Relaxed structures: amorphous As27Se62Te10.9

A learned potential made each cell by melting and quenching, and set its density. DFT then relaxed only the atoms.

A cell of the glass (As22Se50Te9), relaxed in r2SCAN-D3:
81
Lattice="13.6258 0 0 0 13.6258 0 0 0 13.6258" pbc="T T T"
Se 0.861 12.038 0.395
As 12.229 12.96 0.418
Se 4.281 6.197 0.546
As 6.485 13.496 0.47
Se 0.029 5.718 0.667
Se 10.497 7.15 1.11
Se 1.987 2.388 1.243
Se 1.974 9.14 1.503
As 3.414 0.469 1.579
As 5.326 8.127 1.629
Se 9.101 0.031 1.707
Te 10.863 3.179 1.682
Se 6.253 11.404 1.768
Se 5.629 1.4 2.1
As 8.673 11.312 2.172
As 11.91 5.598 2.309
As 6.263 4.789 2.524
As 0.898 11.027 2.603
Se 12.193 10.451 2.76
Se 6.967 7.021 3.09
Se 1.975 7.432 3.097
As 1.782 2.185 3.642
Se 0.685 4.367 3.937
Se 4.268 4.43 3.891
Se 13.62 0.609 4.031
Se 7.755 3.59 4.116
Te 8.695 0.51 4.331
Se 10.16 8.438 4.494
Se 8.988 11.563 4.558
As 9.575 5.074 4.651
Se 3.541 8.096 4.822
As 12.353 9.391 4.927
Se 10.906 3.082 5.257
Se 1.488 13.014 5.392
Se 5.226 1.475 5.939
As 5.324 3.965 5.992
Te 13.046 4.164 6.101
Se 6.799 8.724 6.223
Se 11.584 11.025 6.562
Se 6.197 10.963 6.743
As 1.863 1.314 6.819
Se 8.844 5.919 6.791
As 9.808 8.185 6.876
Te 2.351 7.737 6.994
Se 1.268 10.059 7.079
Se 8.949 0.823 7.274
Se 3.352 4.507 7.295
Se 12.119 7.539 7.54
Se 3.983 0.869 7.841
As 7.638 2.724 8.265
As 12.792 9.771 8.261
Se 6.247 7.955 8.424
As 7.36 12.98 8.459
As 4.718 9.833 8.581
Se 0.504 0.922 8.781
Se 4.646 4.877 9.243
Se 9.453 12.174 9.337
Se 9.311 3.818 9.633
Se 6.723 1.329 9.987
Te 0.854 5.173 10.21
Se 9.177 10.119 10.373
Se 5.549 11.278 10.38
Se 1.768 11.342 10.542
Te 2.155 0.313 10.605
Se 3.698 8.323 10.657
Te 0.755 7.936 10.837
Te 3.103 3.912 11.058
Se 11.817 7.425 11.326
As 9.045 2.292 11.479
Se 12.075 0.209 11.809
Se 12.914 2.398 11.823
As 3.704 10.48 11.757
As 5.887 6.46 12.345
Te 10.982 3.915 12.648
Se 7.214 3.204 12.748
Se 9.334 10.579 12.675
Se 11.66 10.843 12.981
Se 4.193 13.604 12.996
Se 6.558 8.603 13.234
Se 7.892 5.406 13.269
As 12.537 7.795 13.565

A cell of the glass (As22Se51Te9), relaxed in r2SCAN-D3:
82
Lattice="13.6836 0 0 0 13.6836 0 0 0 13.6836" pbc="T T T"
As 0.674 6.253 0.284
Se 7.398 12.434 0.371
As 0.54 0.316 0.797
Se 1.307 3.978 0.89
Te 10.385 10.816 1.05
Se 4.293 0.792 1.053
As 9.177 4.045 1.065
Se 7.442 7.155 1.061
Se 1.725 11.929 1.093
Se 2.31 7.664 1.382
Se 12.313 6.186 1.577
As 6.659 0.772 1.664
Se 9.572 1.72 1.677
Se 12.69 9.995 1.81
Se 4.586 10.581 1.917
As 6.893 11.151 2.334
As 3.552 12.694 2.514
Se 12.707 0.025 2.646
As 11.782 2.223 2.554
Te 4.597 4.806 2.666
Se 6.002 6.836 3.032
As 12.424 8.033 3.164
Se 2.034 7.393 3.746
Se 6.559 13.125 3.703
Se 6.026 2.997 3.865
Te 9.905 8.24 3.883
Se 0.525 4.227 4.193
As 11.908 4.599 4.801
Se 11.257 2.292 4.902
Te 7.749 4.608 4.949
Te 2 9.701 4.886
Se 10.426 12.704 5.29
Se 5.908 9.436 5.395
Se 2.735 2.003 5.488
Te 12.527 11.306 5.659
Se 10.828 8.31 6.257
Se 8.606 11.601 6.34
As 1.168 3.588 6.408
As 3.862 8.804 6.53
Se 8.341 2.748 6.616
Se 2.365 5.704 6.566
As 9.979 6.145 6.892
Se 7.259 8.351 7.039
Se 5.636 0.439 7.198
Se 12.018 4.882 7.185
As 3.275 0.703 7.474
As 6.096 2.783 7.532
Te 6.082 6.167 7.629
Te 0.272 12.432 7.667
Se 3.595 10.503 8.202
Se 10.591 0.93 8.461
Se 9.175 11.421 8.6
Se 2.349 6.29 8.841
Se 3.168 2.601 8.965
Se 9.49 6.457 9.205
Te 0.928 8.415 9.278
Se 8.737 13.529 9.51
As 10.943 8.345 9.65
Se 13.353 2.306 9.702
Se 12.929 11.194 9.724
As 5.396 9.872 9.812
As 10.994 2.838 9.89
Se 6.779 2.899 9.855
Se 5.108 6.702 9.979
Se 5.833 12.192 10.477
As 4.7 1.959 10.709
Se 2.466 12.717 10.801
Se 12.818 7.494 10.869
Se 0.382 4.142 11.004
Se 7.105 6.66 11.38
Se 9.467 8.979 11.46
As 0.628 11.51 11.724
Se 4.145 9.473 11.832
Se 10.418 1.968 12.052
Se 3.931 3.801 12.08
Se 10.653 10.912 12.236
As 4.254 11.852 12.264
As 1.735 2.846 12.503
Se 12.926 13.313 12.553
Se 10.829 4.115 12.967
As 6.091 5.76 13.361
Se 7.151 3.535 13.576

A cell of the glass (As22Se50Te9), relaxed in r2SCAN-D3:
81
Lattice="13.6258 0 0 0 13.6258 0 0 0 13.6258" pbc="T T T"
Se 1.077 5.582 0.186
Se 12.645 11.595 0.32
Se 9.515 3.282 0.441
Se 7.739 8.52 0.581
Se 5.093 0.331 0.86
Se 12.053 8.245 0.879
Se 4.412 6.531 1.245
Se 3.26 1.696 1.31
Se 7.798 11.925 1.377
As 1.49 0.095 1.706
Se 12.153 2.172 1.916
As 8.466 4.625 2.16
Se 6.321 3.527 2.282
As 2.205 10.178 2.692
Se 0.448 1.716 3.161
As 5.495 5.57 3.228
As 10.164 1.545 3.275
Se 7.161 10.645 3.254
Se 10.77 11.634 3.261
Se 2.566 12.449 3.433
As 2.018 6.489 3.68
Se 4.022 9.244 4.006
Se 9.688 3.783 4.052
Se 6.906 0.597 4.207
Se 3.517 4.691 4.296
Se 13.511 5.53 4.296
Se 0.603 9.44 4.394
As 5.761 12.122 4.607
Se 7.827 7.614 4.751
As 12.354 12.629 4.792
As 9.513 11.107 5.267
Se 11.066 0.998 5.402
Se 9.787 8.696 5.373
As 2.366 8.186 5.465
Se 0.17 3.831 5.872
Se 6.217 1.611 6.225
Te 3.694 1.207 6.474
Se 11.562 11.262 6.61
Se 6.339 7.593 6.687
Se 6.724 11.288 6.662
Se 4.55 10.982 7.584
Se 10.71 5.223 7.686
Te 9.193 3.107 7.789
Se 12.059 7.902 8.002
As 6.911 4.517 8.115
As 13.056 4.57 8.076
Se 3.359 4.92 8.233
Se 0.408 9.147 8.194
As 8.133 7.859 8.309
Se 12.657 2.246 8.506
As 4.139 13.162 8.481
Te 1.777 12.079 8.934
Se 8.069 13.126 8.863
Te 3.944 7.066 9.442
Se 9.117 11.144 9.378
Se 6.156 2.686 9.529
As 3.721 3.013 9.733
Se 7.589 6.075 9.84
Se 7.43 9.547 9.936
As 10.931 7.934 10.153
As 0.47 1.433 10.325
Te 1.598 8.025 10.54
Se 12.517 13.226 10.551
Te 9.278 1.335 10.739
Se 12.308 9.672 11.056
Te 11.768 5.724 11.36
As 4.364 11.623 11.458
Se 2.003 12.091 11.495
As 1.342 4.6 11.674
Se 3.721 3.937 11.905
Se 5.385 0.095 12.169
Te 7.642 3.082 12.254
Se 0.009 2.656 12.362
Se 9.541 13.075 12.559
As 11.871 13.612 12.868
As 11.068 9.956 13.139
Te 6.308 6.659 13.241
Se 2.119 7.606 13.173
As 6.941 10.552 13.187
Se 4.554 10.332 13.467
Se 10.792 6.498 13.579

A cell of the glass (As22Se51Te9), relaxed in r2SCAN-D3:
82
Lattice="13.6836 0 0 0 13.6836 0 0 0 13.6836" pbc="T T T"
Se 10.253 1.258 0.185
Se 1.213 5.434 0.343
Se 13.151 12.394 0.383
Se 4.591 4.787 0.476
Se 12.156 2.327 1.027
Se 0.197 8.888 1.004
As 8.359 2.441 1.109
Se 11.662 6.209 1.12
Se 7.472 0.187 1.442
As 5.596 6.712 1.483
Se 5.167 0.508 1.771
Se 1.637 1.023 1.897
As 13.033 0.4 2.162
Se 3.601 7.431 2.673
As 12.488 7.854 2.715
As 2.977 11.135 2.674
Se 10.219 11.345 2.681
Te 7.7 10.702 2.824
Se 6.62 5.343 3.178
As 8.42 6.869 3.491
Te 1.97 2.845 3.685
Se 4.385 9.418 3.68
Se 0.789 10.761 3.656
Se 0.121 6.25 3.98
Te 10.091 5 4.336
As 9.765 12.982 4.385
Se 3.588 12.585 4.504
Se 7.63 11.954 5.066
As 1.436 7.789 5.264
Se 5.308 1.926 5.449
Se 7.947 8.31 5.401
Se 3.765 4.952 5.722
As 1.589 11.875 5.66
Se 1.259 1.702 5.804
Se 11.494 12.042 5.775
Te 12.375 2.201 5.98
Te 11.046 8.499 6.041
Se 7.522 1.777 6.229
Se 10.682 6.039 6.582
Te 7.714 4.242 6.895
Se 13.522 8.65 6.906
As 2.402 6.339 7.124
Se 2.516 10.16 7.237
Se 11.75 0.181 7.3
As 4.119 3.098 7.26
Se 6.957 7.441 7.341
Te 5.014 10.514 7.378
Se 0.543 4.837 7.459
Se 5.229 12.92 8.206
Se 8.535 11.131 8.616
Se 5.905 3.818 8.664
Te 13.131 6.4 9.134
Te 9.094 8.729 9.289
Se 1.124 1.789 9.772
Se 12.438 10.154 9.799
Se 10.308 2.335 9.973
Se 1.926 12.055 10.022
Se 8.525 0.739 10.063
As 9.992 12.519 10.063
Se 5.397 7.48 10.37
Se 6.072 12.599 10.415
Se 8.875 5.5 10.54
Se 1.938 8.485 10.487
As 4.08 9.563 10.742
Se 2.864 4.655 10.816
Se 12.665 4.62 10.973
As 7.266 8.63 11.32
As 0.666 10.429 11.273
As 10.812 9.436 11.437
As 1.487 0.223 11.541
As 0.991 3.405 11.604
Se 5.002 0.524 11.739
As 9.766 3.693 11.941
Se 12.839 13.532 12.058
Se 9.637 11.403 12.169
Se 8.447 6.905 12.426
Se 7.552 3.083 12.609
As 3.124 6.11 12.748
Se 3.875 9.542 13.147
As 13.285 7.047 13.215
Se 5.603 11.05 13.658
As 4.131 12.933 13.656

A cell of the glass (As22Se51Te9), relaxed in r2SCAN-D3:
82
Lattice="13.6836 0 0 0 13.6836 0 0 0 13.6836" pbc="T T T"
Te 11.425 3.015 0.03
As 7.572 6.797 0.055
Se 3.256 12.833 0.236
Te 12.449 7.874 0.396
Se 6.146 4.884 0.544
As 1.714 9.862 0.522
Se 1.206 7.502 1.013
Se 6.664 10.347 1.029
As 2.78 1.36 1.218
Se 8.973 13.035 1.154
As 9.016 10.656 1.386
Se 12.162 5.407 1.887
Se 6.653 8.18 1.885
Se 0.761 0.741 2.363
Se 10.647 2.238 2.369
Se 2.242 4.186 2.53
As 10.829 13.542 2.617
Se 6.189 4.97 2.874
Se 4.436 1.206 2.955
Te 10.16 6.29 3.224
Se 0.04 10.768 3.254
As 0.547 2.835 3.633
Te 7.646 2.894 3.639
Se 3.677 11.274 3.564
As 12.18 8.979 3.75
As 1.916 9.394 4.063
As 3.782 3.242 4.152
Se 8.083 11.896 4.356
Se 9.47 0.066 4.725
Se 13.658 7.532 4.774
Se 4.443 7.362 4.976
Se 9.911 4.656 5.104
Se 7.797 8.527 5.482
As 2.748 12.254 5.489
Se 1.957 2.456 5.551
Se 12.123 1.756 5.919
Se 6.446 2.479 5.867
Se 11.212 9.956 5.878
As 5.504 9.287 5.979
As 8.934 10.516 6.193
Se 1.955 10.091 6.355
As 6.506 4.825 6.545
Se 11.865 5.246 6.546
Se 4.809 12.619 6.751
Se 12.163 13.311 6.876
As 3.536 6.944 7.202
Se 4.41 4.711 7.68
As 11.618 3.216 7.816
Se 0.631 13.436 7.969
Se 5.164 8.379 8.218
Se 8.216 5.009 8.273
Se 0.54 5.633 8.388
As 3.728 0.094 8.534
As 10.532 7.986 8.647
Se 0.189 3.357 8.745
Se 5.305 1.808 9.007
Te 7.494 0.324 9.092
Se 0.376 8.649 9.219
Se 8.358 8.683 9.42
Te 11.95 10.079 9.498
Se 9.85 12.264 9.755
Se 7.364 4.097 10.258
Se 4.13 12.18 10.339
Te 0.204 12.652 10.357
Se 11.122 6.512 10.479
As 13.527 6.66 10.498
As 8.686 2.096 10.604
Se 3.068 6.692 10.75
As 12.672 1.231 10.896
Te 8.353 10.734 11.021
Te 3.005 4.201 11.112
Se 6.263 7.504 11.883
As 4.273 0.226 12.006
Se 1.014 1.684 12.142
Se 3.487 9.663 12.504
Se 0.897 3.989 12.644
Se 11.243 0.581 12.707
Se 7.399 1.949 12.722
Se 6.551 13.484 12.754
As 4.045 7.372 12.855
Se 9.874 9.817 12.922
Se 13.343 10.232 13.039

A cell of the glass (As22Se50Te9), relaxed in r2SCAN-D3:
81
Lattice="13.6258 0 0 0 13.6258 0 0 0 13.6258" pbc="T T T"
Se 13.269 3.582 0.434
Te 1.964 4.644 0.38
Se 7.107 12.463 0.709
As 9.688 7.82 0.777
Se 1.501 13.079 0.771
As 9.303 11.568 1.083
Se 1.761 10.928 1.617
Se 4.197 10.938 1.765
Se 4.983 5.438 1.919
Se 8.578 9.495 2.116
Se 6.836 2.029 2.22
Se 0.298 7.881 2.214
Se 10.179 1.296 2.315
Se 8.997 6.066 2.321
Se 4.62 8.787 2.469
Te 2.728 0.803 2.678
As 2.706 5.869 2.724
Se 12.09 12.012 2.982
As 11.217 5.541 3.131
As 5.095 3.368 3.205
Se 11.898 7.886 3.304
As 9.811 12.706 3.274
As 8.681 2.719 3.555
As 13.042 0.478 3.734
Se 2.212 4.067 4.285
Se 1.497 13.135 4.475
Se 6.302 4.499 4.953
Se 2.109 9.369 4.978
Te 5.686 12.535 4.971
Te 4.13 7.78 5.128
As 10.432 4.859 5.488
Se 7.646 9.128 5.531
Se 8.435 1.501 5.645
Te 4.448 1.173 5.819
Te 10.285 9.842 5.867
Te 11.746 0.725 5.983
Se 12.202 3.224 6.075
Se 1.417 5.348 6.095
As 6.578 2.712 6.528
Se 13.018 10.702 6.498
Se 11.859 6.334 6.656
As 0.888 8.889 6.995
Se 3.227 6.328 7.198
Se 6.729 12.187 7.304
As 6.541 9.753 7.49
As 3.033 11.877 7.75
As 9.879 11.167 8.112
Se 1.197 13.301 8.357
As 10.542 7.307 8.487
Se 2.358 9.802 8.772
Se 8.258 9.703 9.239
Se 11.946 10.435 9.215
Se 9.058 5.676 9.337
Se 8.349 1.143 9.368
Se 4.593 12.625 9.475
Se 12.237 1.372 9.604
Se 10.514 3.849 9.654
Se 5.201 3.119 10.019
Se 12.325 7.053 10.119
Se 2.903 2.764 10.177
As 10.274 13.598 10.198
As 0.868 12.158 10.391
As 12.429 4.74 10.78
Se 5.141 8.576 10.967
Se 13.255 0.363 11.47
Se 10.818 10.26 11.491
Se 3.229 12.671 11.467
As 7.697 1.32 11.707
Se 3.597 7.067 11.859
Te 7.211 11.389 12.017
As 2.675 1.438 12.181
Se 7.766 3.682 12.29
As 5.39 3.915 12.278
Se 9.936 0.789 12.433
Se 8.119 7.428 12.578
Se 12.62 10.376 12.897
As 6.394 9.048 13.004
Se 11.68 5.024 13.096
Se 2.444 8.799 13.124
Te 0.067 7.933 13.16
Se 4.754 1.746 13.302
